Relaxed structures: amorphous Al0.6Zn0.4O0.95N0.24 on GaN

The learned potential PET-MAD made the insulator by melting and quenching. DFT then relaxed each cell, the stacks only partly.

A cell of the glass alone (Al36N14O57Zn24), relaxed in r2SCAN:
131
Lattice="12.005 0.0468 -0.0404 0.0468 11.6852 0.0793 -0.0404 0.0793 12.2199" pbc="T T T"
Al 9.026 5.085 0.143
O 0.356 6.659 0.136
Zn 4.477 0.064 0.217
O 6.56 11.567 0.272
O 8.775 9.761 0.367
Al 11.743 11.645 0.494
O 8.805 3.374 0.624
Zn 5.83 4.332 0.551
N 11.819 9.653 0.617
O 4.667 9.802 0.627
O 6.577 8.055 0.824
Al 6.482 9.881 0.964
O 4.686 6.044 1.058
N 0.846 1.303 1.184
O 9.871 5.97 1.332
O 0.285 4.307 1.385
Al 11.57 5.984 1.546
Al 10.119 9.781 1.517
O 10.403 11.604 1.691
O 6.229 3.268 2.004
Zn 2.146 0.331 2.114
Al 5.594 7.199 2.075
O 4.017 0.102 2.178
Al 7.963 3.114 2.183
Zn 0.829 8.544 2.187
Al 0.318 2.795 2.26
Al 4.082 9.899 2.291
O 2.225 9.897 2.531
O 8.265 1.462 2.688
O 10.691 2.578 2.787
N 6.418 10.044 2.822
Al 9.934 0.998 2.933
O 4.504 8.243 2.952
Zn 6.818 0.18 3.107
N 0.353 6.697 3.077
N 9.866 9.017 3.208
O 6.782 6.818 3.329
O 8.328 4.348 3.443
Zn 7.953 8.913 3.353
O 1.289 3.167 3.723
Zn 5.634 2.987 3.834
Zn 10.955 7.62 3.99
Zn 4.153 0.546 4.149
Zn 0.921 5.117 4.077
O 2.081 0.473 4.21
Zn 9.848 3.589 4.295
Al 2.151 10.361 4.277
Al 7.313 5.521 4.356
Al 5.347 9.056 4.377
O 3.938 10.214 4.446
O 10.338 0.356 4.468
N 5.87 1.227 4.45
Zn 10.619 10.2 4.596
O 0.613 9.726 4.737
O 5.975 4.511 4.94
Al 1.783 2.045 5.054
O 7.058 9.128 5.191
O 3.347 2.416 5.742
O 4.735 7.938 5.754
N 10.064 3.106 6.033
O 0.48 4.734 6.016
O 7.901 6.194 5.985
Al 6.301 0.774 6.137
Zn 9.689 1.215 6.078
O 11.126 7.4 6.074
O 7.977 0.271 6.225
O 1.745 7.344 6.21
Zn 6.505 7.608 6.393
Zn 0.532 8.922 6.448
O 0.791 1.878 6.452
Zn 6.41 3.725 6.546
Al 7.757 10.208 6.456
O 9.738 9.891 6.557
Al 11.757 3.269 6.743
Al 0.441 6.3 6.749
Al 3.275 7.964 6.71
Zn 9.473 7.885 6.947
O 5.901 10.863 6.874
O 3.048 9.659 7.108
O 5.636 2.034 7.21
Al 3.822 2.011 7.337
O 7.756 8.904 7.674
Zn 9.359 3.378 7.828
Al 7.749 5.743 7.773
O 0.267 10.257 7.789
Al 4.481 10.439 7.796
O 10.194 0.686 8.033
Al 10.579 10.649 7.961
Zn 1.86 11.201 7.957
N 7.551 3.967 8.099
O 6.224 6.584 8.127
N 3.53 0.333 8.215
O 9.285 6.486 8.374
O 3.351 7.193 8.369
N 11.189 3.477 8.524
O 0.547 6.29 8.528
O 3.62 2.906 8.938
O 5.251 9.142 8.877
Al 4.961 7.374 9.032
Zn 6.69 2.645 9.081
Zn 11.104 5.203 9.242
Al 7.008 9.16 9.217
Al 1.88 7.039 9.449
O 9.973 10.446 9.669
Al 9.879 0.543 9.767
Al 3.985 1.236 9.784
O 5.764 1.308 9.992
Zn 11.892 2.559 10.007
Al 9.318 6.976 10.095
O 7.463 10.539 10.143
Al 3.055 3.91 10.296
O 8.434 1.349 10.449
N 7.833 7.993 10.387
O 1.312 8.354 10.366
O 2.648 5.783 10.532
O 5.156 7.006 10.732
Al 7.005 0.357 10.822
O 9.796 5.42 10.778
O 10.404 8.182 10.756
Al 9.018 9.456 10.894
N 1.432 3.373 10.96
N 11.087 1.062 11.106
N 3.195 1.054 11.354
O 4.433 4.255 11.357
Al 0.024 8.337 11.534
Al 4.068 5.975 11.638
Al 6.748 7.196 11.599
Zn 0.855 4.976 11.803
Al 1.773 1.885 11.932
Zn 9.652 2.101 11.936
O 7.28 5.586 12.068

A cell of the glass alone (Al36N14O57Zn24), relaxed in r2SCAN:
131
Lattice="11.7123 -0.0964 -0.1225 -0.0964 11.9464 0.453 -0.1225 0.453 11.6242" pbc="T T T"
O 7.364 0.86 0.389
Zn 2.793 8.449 0.56
Zn 10.583 1.796 0.823
Al 9.26 7.142 0.848
Al 10.646 10.121 0.818
Al 6.165 11.361 0.791
N 0.738 2.07 0.944
O 3.715 10.021 0.87
O 9.879 11.818 0.918
O 7.565 10.38 1.137
N 10.091 5.512 1.222
Al 6.357 5.767 1.183
Al 7.154 2.489 1.277
O 9.045 2.772 1.307
Al 2.943 6.01 1.282
O 9.774 8.707 1.491
Al 3.887 1.655 1.569
O 1.487 5.021 1.567
O 4.643 5.455 1.638
O 7.591 7.028 1.57
Zn 1.088 0.347 1.861
O 7.241 4.352 1.91
O 0.352 10.514 1.911
Al 8.424 11.752 1.941
O 5.543 2.141 2.04
Al 1.454 3.362 2.083
O 3.014 0.259 2.187
O 3.13 3.037 2.25
Al 9.026 4.346 2.196
Zn 7.697 8.836 2.172
Zn -0.01 6.018 2.32
O 2.437 7.379 2.316
Al 3.76 10.695 2.424
O 5.362 11.367 2.358
O 7.867 0.886 2.787
Zn 4.825 3.91 2.846
Zn 5.961 0.568 3.366
O 9.356 10.982 3.507
Zn 11.201 10.479 3.578
O 3.105 9.656 3.658
O 0.783 3.385 3.784
Al 3.121 7.875 3.85
O 7.091 9.444 3.912
O 9.384 4.428 4.006
O 4.683 7.162 3.989
Al 8.918 0.744 4.212
O 0.323 6.31 4.212
O 10.463 1.671 4.455
Zn 6.438 7.875 4.579
N 0.708 11.946 4.61
Al 0.845 1.791 4.722
N 5.262 3.879 4.709
Al 1.93 10.511 4.716
Al 1.168 4.859 4.817
O 2.912 4.979 4.79
O 0.556 9.326 4.761
Al 8.528 9.967 4.762
O 8.08 2.199 4.998
Al 4.935 5.723 5.05
O 2.738 1.963 5.05
N 5.465 0.914 5.187
Al 9.622 3.071 5.167
Zn 8.394 5.612 5.15
Al 0.57 7.685 5.312
Al 6.367 2.564 5.367
Al 3.594 3.47 5.409
O 9.309 8.585 5.407
N 6.725 6.269 5.475
O 2.35 7.65 5.503
Al 3.719 0.655 5.828
O 8.29 11.385 5.795
O 3.041 10.97 5.953
O 0.693 4.53 6.445
O 0.607 1.749 6.535
Zn 0.072 11.576 6.483
Zn 6.482 11.662 6.624
O 4.523 6.423 6.694
O 11.44 7.328 6.719
Al 9.706 7.771 6.864
O 6.706 2.865 7.043
N 9.907 3.32 7.029
O 3.87 3.57 7.147
O 9.024 6.149 7.103
Al 3.091 7.307 7.142
Al 6.249 6.544 7.244
Al 0.069 3.223 7.385
O 3.29 0.663 7.553
Zn 8.455 2.141 7.628
Zn 2.419 10.433 7.783
O 6.493 8.115 7.929
Al 5.41 3.594 8.027
Al 1.648 1.072 8.062
Al 9.519 4.797 8.131
N 0.676 11.296 8.218
Zn 2.63 4.536 8.345
O 6.31 5.135 8.295
Al 0.34 6.62 8.346
N 3.27 8.786 8.255
O 9.471 8.847 8.256
Zn 5.025 9.448 8.315
Zn 7.71 9.566 8.316
N 2.107 6.387 8.394
N 6.318 10.903 8.353
O 1.174 2.774 8.783
Al 6.306 0.451 9.02
O 10.973 5.361 8.984
O 5.516 2.118 9.136
N 8.141 0.997 9.153
O 0.245 8.03 9.477
O 4.168 4.32 9.699
O 8.746 4.357 9.73
Al 2.167 8.041 9.673
Al 10.398 8.697 9.767
O 1.71 0.467 9.941
Al 0.651 10.889 9.994
Zn 7.059 5.247 10.071
Zn 9.343 11.745 10.183
Zn 7.885 2.508 10.338
Al 4.855 2.953 10.547
Zn 4.254 6.117 10.492
O 1.921 9.768 10.485
N 10.661 10.404 10.571
O 9.453 7.583 10.739
Zn 1.525 2.224 10.837
Zn 10.119 5.619 10.827
Zn 3.313 11.488 10.875
O 5.285 11.764 10.858
O 6.083 6.44 11.086
O 6.4 3.545 11.247
N 2.862 7.21 11.211
O 3.622 2.104 11.439

A cell of the glass alone (Al36N14O57Zn24), relaxed in r2SCAN:
131
Lattice="11.7717 -0.0319 -0.2202 -0.0319 11.7124 0.1361 -0.2202 0.1361 12.4085" pbc="T T T"
Al 11.46 10.271 -0.013
O 2.874 7.246 0.189
O 9.64 3.728 0.282
Al 4.646 6.801 0.305
O 9.392 8.421 0.402
O 1.163 11.279 0.405
O 4.61 2.434 0.534
N 1.439 3.283 0.627
Zn 11.695 4.328 0.57
Al 8.497 2.322 0.723
O 11.038 6.056 0.721
Zn 3.343 3.859 1.015
O 4.95 5.219 0.967
Al 6.723 10.97 0.998
O 10.228 10.984 1.032
O 7.082 0.973 1.23
Zn 1.315 1.468 1.334
Zn 9.299 5.322 1.333
Zn 3.234 11.087 1.406
O 7.144 3.511 1.515
Al 5.912 2.212 1.642
O 5.106 10.671 1.637
O 4.722 7.761 1.801
Al 8.498 8.218 1.838
Al 6.483 5.191 1.936
N 7.857 6.454 2.024
Al 2.869 7.691 1.971
O 7.207 9.444 2.02
O 9.386 1.759 2.195
Al 10.397 0.307 2.266
O 2.555 9.349 2.338
Al 5.488 9.182 2.477
O 2.839 0.798 2.564
O 0.23 0.84 2.777
O 3.124 3.689 3.017
O 2.276 6.445 3.002
O 9.724 4.392 3.199
O 5.247 2.253 3.346
O 9.477 8.696 3.327
Al 3.483 2.058 3.54
Al 9.108 2.823 3.554
Al 2.149 4.91 3.692
O 5.965 5.094 3.66
Zn 8.676 6.217 3.811
O 9.889 11.446 4.049
O 4.991 9.218 4.149
Zn 3.009 9.598 4.156
Zn 1.319 11.707 4.169
Al 8.851 10.037 4.333
N 7.547 2.655 4.548
Al 5.941 3.513 4.519
Zn 11.171 4.926 4.494
Zn 6.786 0.908 4.645
O 7.3 10.746 4.604
Al 10.634 8.162 4.769
N 1.108 4.157 4.971
N 10.23 6.443 5.049
O 2.933 1.844 5.236
O 9.974 2.388 5.152
Al 10.431 0.694 5.343
Al 6.019 5.969 5.257
O 5.155 0.11 5.409
O 0.386 8.852 5.378
Al 5.809 10.194 5.355
O 7.58 6.645 5.521
N 2.379 10.748 5.479
O 0.355 0.929 5.595
O 9.534 9.225 5.748
Al 1.267 2.405 5.798
Al 3.526 0.303 6.08
Al 8.55 2.975 6.062
N 5.557 4.288 6.148
O 4.729 6.781 6.108
Al 9.071 6.188 6.455
Al 1.266 9.752 6.594
O 8.696 4.517 6.781
Zn 1.619 4.719 6.773
O 9.391 11.706 6.792
O 5.898 9.391 6.861
Zn 4.274 8.403 7.066
Al 4.612 5.445 7.294
Al 9.922 10 7.256
O 7.869 2.241 7.484
N 1.242 2.893 7.563
Zn 6.849 3.986 7.684
N 2.437 8.819 7.741
O 3.354 0.241 7.813
N 2.869 5.53 7.903
O 9.676 6.714 8.01
Al 8.69 0.86 8.104
N -0.121 10.316 8.051
Zn 11.48 2.73 8.399
Zn 6.924 9.781 8.413
O 8.918 9.367 8.505
Zn 2.355 1.613 8.701
O 5.786 5.307 8.717
Al 2.597 7.19 8.704
O 10.284 1.224 8.832
Zn 3.52 10.173 8.902
O 4.307 7.481 9.027
Zn 0.647 8.881 9.034
O 7.51 11.625 9.069
Zn 2.953 4.19 9.171
Al 8.942 7.752 9.211
Al 11.316 11.498 9.307
O 7.202 7.768 9.55
Zn 11.26 6.038 9.557
Al 5.744 6.804 9.695
O 5.3 10.22 9.669
O 1.086 0.54 9.902
N 1.14 7.196 9.913
O 11.243 3.946 9.962
N 2.919 2.783 10.289
Al 6.213 11.655 10.292
O 5.576 1.477 10.468
O 9.964 7.177 10.529
O 2.109 9.722 10.726
O 10.584 10.817 10.783
Zn 9.887 3.017 10.946
Zn 1.273 3.243 11.139
Zn 6.433 9.018 11.128
Al 4.147 1.837 11.328
Al 1.882 11.374 11.307
O 5.508 7.276 11.422
Al 1.535 8.197 11.451
O 8.771 1.663 11.605
Zn 8.835 11.402 11.592
N 7.015 10.731 11.726
O 3.363 0.324 11.799
Al 10.416 7.59 12.168
O 0.081 8.724 12.386

A cell of the glass alone (Al36N14O57Zn24), relaxed in r2SCAN:
131
Lattice="12.3969 -0.1581 0.2215 -0.1581 12.1892 -0.3681 0.2215 -0.3681 11.2533" pbc="T T T"
Al 0.403 4.309 -0.1
O 1.061 8.374 -0.017
Al 2.026 0.468 0.102
O 9.23 2.163 0.1
O 11.781 2.576 0.138
O 2.705 2.105 0.214
Al 4.282 10.684 0.225
Al 4.951 5.66 0.465
Al 10.469 6.309 0.455
O 8.709 6.006 0.628
Zn 9.984 9.454 0.634
O 11.204 4.768 0.889
Al 8.173 0.977 0.956
O 3.569 6.71 0.995
O 10.885 -0.059 1.145
Al 5.278 1.407 1.1
O 3.416 9.503 1.144
O 4.882 11.973 1.133
Al 12.095 1.14 1.161
Al 10.289 3.17 1.181
O 11.038 7.676 1.351
O 6.835 2.012 1.46
O 1.232 3.968 1.639
Al 0.311 8.258 1.579
O 1.289 0.884 1.743
N 5.937 5.134 1.938
Al 7.79 5.187 1.942
Al 2.372 2.475 1.993
O 4.192 2.409 2.231
O 8.96 3.798 2.207
Al 3.349 8.137 2.173
Zn 2.301 5.582 2.395
O 9.91 10.212 2.359
O 11.347 2.279 2.458
O 8.769 0.796 2.642
N 1.643 7.371 2.576
Al 10.18 -0.19 2.786
O 0.179 9.561 2.766
Al 5.164 3.746 2.957
Al 0.065 3.501 3.087
Zn 7.763 2.316 3.219
O 3.716 4.732 3.479
Zn 9.88 5.073 3.55
N 8.158 5.856 3.631
Zn 5.182 6.292 3.617
N 4.577 8.179 3.599
Zn 6.067 9.299 3.571
Al 11.126 10.07 3.61
O 1.516 2.61 3.683
Zn 0.634 0.645 3.828
O 7.801 9.602 3.901
Zn 1.235 8.476 4.13
N 11.296 -0.27 4.322
N 6.468 3.251 4.253
Zn 7.942 7.551 4.324
N 11.451 4.451 4.361
Zn 2.691 3.908 4.99
Al 7.227 4.808 4.965
O 2.575 9.637 4.998
O 1.882 0.103 5.117
Zn 12.411 5.904 5.056
O 10.502 9.202 5.062
Zn 3.533 0.878 5.257
Al 3.987 8.662 5.334
O 5.868 5.838 5.43
Al 8.781 9.696 5.397
O 5.306 0.204 5.527
Zn 5.994 2.071 5.727
O 1.615 5.241 5.686
N 0.407 7.696 5.728
Al 1.753 10.937 5.846
O 3.793 2.653 5.907
Zn 10.911 11.792 5.932
Zn 10.331 4.414 6.001
N 8.001 8.194 6.145
O 5.341 9.588 6.215
O 9.078 11.206 6.232
O 0.062 10.591 6.321
N 8.445 4.655 6.367
O 3.425 7.376 6.35
Al 11.642 8.835 6.444
Al 1.808 6.758 6.544
Al 4.868 11.3 6.487
Zn 8.371 6.519 6.928
O 3.113 11.358 6.915
Zn 4.796 6.131 7.047
Al 6.722 8.796 7.304
Al 4.249 3.041 7.578
O 10.994 5.294 7.59
N 6.05 2.556 7.714
Zn 7.653 3.532 7.69
O 3.728 4.696 7.858
O 10.897 8.117 7.921
Zn 8.325 11.397 7.988
O 5.517 11.845 8.014
O 5.788 7.552 8.128
O 1.169 6.544 8.181
Al 11.843 6.627 8.418
N 7.899 9.603 8.553
O 3.535 1.924 8.773
Zn 2.003 4.781 8.757
Al 9.844 5.154 8.93
O 8.792 6.633 8.889
N 10.977 0.824 8.988
O 8.065 0.977 8.996
Al 6.316 1.196 8.956
Zn 3.715 -0.181 9.064
O 9.223 3.539 9.109
Al 9.456 8.563 9.1
O 0.89 3.29 9.377
Al 9.512 1.815 9.556
Al 12.468 1.574 9.741
O 3.469 7.647 9.805
Al 5.2 7.762 9.772
Zn 10.892 11.427 9.807
O 11.049 6.037 9.974
O 10.621 9.6 10.047
Al 7.437 9.851 10.343
N 3.147 11.001 10.317
Al 4.05 2.493 10.355
Zn 2.338 9.3 10.385
O 0.764 0.325 10.456
O 5.716 9.347 10.513
O 5.475 1.417 10.559
O 1.654 5.287 10.727
O 5.985 6.481 10.698
Zn 7.845 6.691 10.683
O 4.413 4.073 10.798
O 8.52 8.491 10.875
Al 2.519 6.737 10.962
O 7.916 11.355 10.992

A cell of the glass alone (Al36N14O57Zn24), relaxed in r2SCAN:
131
Lattice="12.2289 -0.1239 -0.1685 -0.1239 12.2884 0.0305 -0.1685 0.0305 12.4111" pbc="T T T"
O 10.029 0.532 -0.026
Zn 2.616 5.273 -0.009
O 1.524 7.048 0.04
Al 5.826 8.901 -0.022
Zn 11.228 2.067 0.058
O 4.51 5.906 0.205
Al 12 6.755 0.311
O 11.137 8.346 0.395
O 1.989 3.518 0.819
Al 2.472 8.348 0.837
O 7.413 0.175 1.076
O 4.578 0.737 1.096
O 11.906 10.824 1.351
Al 9.114 12.15 1.438
O 11.508 2.766 1.738
Al 4.974 6.736 1.738
N 6.148 8.342 1.654
Al 10.78 9.489 1.698
O 9.221 10.333 1.657
Zn 2.98 1.908 1.78
Zn 0.452 4.342 1.924
O 12.039 6.142 1.949
O 2.043 9.536 2.119
Al 5.92 0.369 2.162
O 3.178 7.085 2.205
Al 1.154 11.014 2.417
O 2.086 0.269 2.608
Zn 7.663 9.152 2.618
Zn 5.039 9.229 2.904
N 9.598 0.713 3.007
O 5.689 5.911 2.987
O 5.428 11.243 3.153
O 6.329 1.657 3.268
O 11.256 8.789 3.33
Zn 8.222 2.029 3.356
Zn 11.028 2.006 3.408
O 1.785 4.556 3.355
Al 11.735 7.004 3.411
Al 2.44 6.146 3.603
O 3.616 2.471 3.687
Zn 2.283 8.678 3.9
O 8.646 3.712 3.994
Zn 9.224 11.433 4.041
O 0.715 11.04 4.213
O 10.438 6.191 4.317
Al 1.778 0.334 4.369
Al 5.259 2.47 4.447
Al 2.224 3.262 4.441
N 1.135 7.211 4.445
N 8.069 9.857 4.37
N 4.027 8.983 4.465
Al 5.409 5.754 4.636
Zn 3.922 10.845 4.695
O 1.093 1.875 4.753
O 11.287 3.335 4.821
Al 9.988 4.449 4.759
Zn 6.524 10.82 4.817
O 3.622 5.933 4.918
Al 11.783 9.822 4.851
N 5.8 4.075 5.088
O 10.407 10.678 5.449
O 2.882 12.188 5.545
Zn 7.576 4.255 5.638
O 6.081 6.807 5.925
Al 10.028 6.652 5.994
Al 8.965 9.746 6.02
O 2.116 3.974 6.076
Zn 5.006 8.618 6.071
N 5.226 1.699 6.164
Al 0.857 7.417 6.241
N 5.304 10.911 6.292
Zn 0.335 2.911 6.356
N 9.238 5.088 6.439
O 0.208 9.052 6.42
Al 3.041 5.403 6.509
Al 4.397 0.187 6.618
O 9.65 8.223 6.566
O 11.682 6.42 6.75
Zn 5.026 3.519 6.835
O 2.228 6.875 7.237
O 8.086 10.499 7.294
Zn 6.748 1.828 7.456
Al 5.748 6.393 7.62
O 7.38 3.517 7.727
Zn 11.187 4.768 7.678
N 4.382 5.06 7.749
Al 6.508 11.006 7.652
O 4.814 7.909 7.899
Zn 11.15 8.226 7.894
O 12.018 3.023 7.957
Al 8.5 4.755 8.195
O 3.608 12.212 8.292
O 6.366 0.302 8.4
Zn 2.563 10.726 8.45
Al 3.205 7.692 8.544
O 7.228 6.175 8.667
N 10.028 4.451 9.249
O 5.817 10.387 9.227
Zn 3.45 4.703 9.343
N 2.336 9.126 9.314
Al 11.035 2.769 9.452
Al 4.936 11.985 9.544
O 10.168 1.288 9.632
N 11.266 7.558 9.676
O 3.425 6.649 9.938
O 8.189 8.846 9.95
Al 7.546 7.196 10.158
Al 7.228 10.207 10.249
Zn 0.786 8.247 10.313
Al 10.382 5.868 10.405
Zn 10.037 8.765 10.623
O 7.985 11.78 10.636
Al 9.825 -0.019 10.667
O 2.435 4.162 10.73
O 10.568 10.717 10.706
O 3.608 11.376 10.812
O 5.53 0.695 10.997
O 8.875 6.524 10.957
Al 2.922 9.785 10.994
O -0.123 2.744 11.103
O 6.064 7.628 11.094
Al 4.377 7.07 11.296
Al 1.582 2.88 11.557
O 2.454 1.398 11.728
O 11.37 5.471 11.749
Al 3.917 0.547 11.841
O 6.375 10.396 11.837
Al 6.739 12.159 11.842
O 1.401 9.65 11.878
Zn -0.253 10.521 12.037
N 3.834 8.665 12.131

A cell of the glass alone (Al36N14O57Zn24), relaxed in r2SCAN:
131
Lattice="11.9027 0.1608 0.1571 0.1608 11.6387 0.1296 0.1571 0.1296 11.8806" pbc="T T T"
Zn 0.666 1.704 0.084
O 7.341 11.33 0.315
O 8.436 2.395 0.518
O 4.68 0.977 0.614
Al 5.631 11.083 0.57
Zn 11.025 5.566 0.796
O 2.232 6.915 0.836
O 11.494 9.524 0.825
Al 7 6.572 0.931
Zn 2.25 3.414 1.071
Al 8.697 4.02 1.125
Al 8.088 0.848 1.215
N 5.225 6.935 1.181
Zn 5.498 4.027 1.34
Al 0.585 7.76 1.259
Al 11.13 11.112 1.441
Al 5.112 8.716 1.454
N 7.223 4.899 1.783
O 10.962 7.069 1.868
O 8.036 7.654 1.871
N 0.557 2.01 1.973
Al 3.582 6.885 2.007
O 9.492 11.421 2.079
O 2.697 0.266 2.17
N 3.841 3.313 2.237
O 10.176 4.227 2.213
O 5.544 10.295 2.161
Al 4.029 1.46 2.251
O 1.264 4.649 2.309
O 3.599 8.652 2.324
O 7.154 1.224 2.684
Al 11.852 3.692 2.798
Al 9.546 7.652 2.764
Al 1.152 0.596 2.903
O 0.977 8.278 2.951
O 12.057 11.093 2.973
Zn 3.617 10.383 3.186
Al 2.767 4.439 3.371
Zn 7.266 6.029 3.455
Zn 6.369 11.285 3.541
N 3.333 6.163 3.707
N 10.086 9.149 3.829
Al 9.176 10.751 3.816
O 4.616 0.678 3.868
Al 9.638 4.699 3.928
Al 11.864 9.565 3.972
Al 7.746 1.922 4.196
N 9.155 6.405 4.168
Zn 2.498 7.93 4.151
O 8.533 3.439 4.347
O 7.558 10.143 4.385
O 11.182 3.878 4.453
O 2.068 3.485 4.649
O 1.604 0.5 4.666
N 9.128 0.706 4.734
O 6.096 6.866 4.775
O 3.229 9.617 4.889
Al 4.483 6.128 5.174
O 6.348 2.152 5.292
Zn 10.175 2.274 5.257
Zn 9.732 7.877 5.327
Zn 6.715 8.71 5.302
O 0.522 9.671 5.447
Al 2.032 1.99 5.504
Al 5.01 0.991 5.574
O 4.882 4.507 5.569
Zn 0.509 4.229 5.727
Al 1.986 10.54 5.698
O 3.546 1.711 6.328
Al 6.096 3.622 6.311
O 0.752 2.33 6.574
Zn 8.791 11.748 6.565
Zn 7.138 6.479 6.717
O 3.677 6.768 6.654
O 0.608 5.747 6.752
O 7.468 4.612 6.916
O 10.212 3.288 6.956
O 10.112 7.936 7.135
N 5.697 11.57 7.146
N 6.602 8.222 7.171
O 2.443 10.726 7.426
O 7.988 1.837 7.471
Al 8.643 3.521 7.698
Zn 2.426 5.697 7.659
O 5.491 2.795 7.802
Al 11.358 6.907 7.803
O 8.287 10.502 7.788
Al 3.747 2.444 7.973
Al 11.481 2.531 7.965
Zn 4.731 7.735 7.982
Al 6.531 9.901 8.006
Al 6.399 1.249 8.055
Al 4.075 11.173 8.161
Zn 1.264 9.461 8.3
O 2.669 3.701 8.399
Zn 9.347 9.086 8.496
O 10.945 1.036 8.628
O 0.661 7.71 8.567
O 4.778 9.674 8.688
O 3.808 1.045 9.06
N 10.666 6.099 9.316
Zn 8.992 1.569 9.393
O 11.906 3.459 9.37
N 8.95 3.504 9.507
O 6.836 0.779 9.662
O 2.039 5.726 9.684
O 7.133 9.571 9.783
Al 1.577 3.946 9.863
N 4.753 7.152 9.9
Al 0.412 6.408 9.978
O 12.164 10.315 9.975
Al 10.493 4.462 10.151
Al 11.242 11.758 10.213
O 9.837 8.76 10.321
Zn 5.306 5.445 10.435
Zn 9.171 6.892 10.398
O 9.518 11.523 10.444
Al 7.857 11.03 10.48
Zn 7.383 3.429 10.601
Al 6.045 8.35 10.562
Zn 4.379 2.233 10.877
Zn 3.153 6.98 10.956
Al 11.385 9.116 11.02
O 2.306 2.845 11.118
O 0.226 4.737 11.087
O 7.345 7.115 11.065
N 5.604 3.762 11.161
O 0.426 7.547 11.279
O 11.509 0.626 11.744
O 9.538 5.094 11.653
O 5.396 9.623 11.722
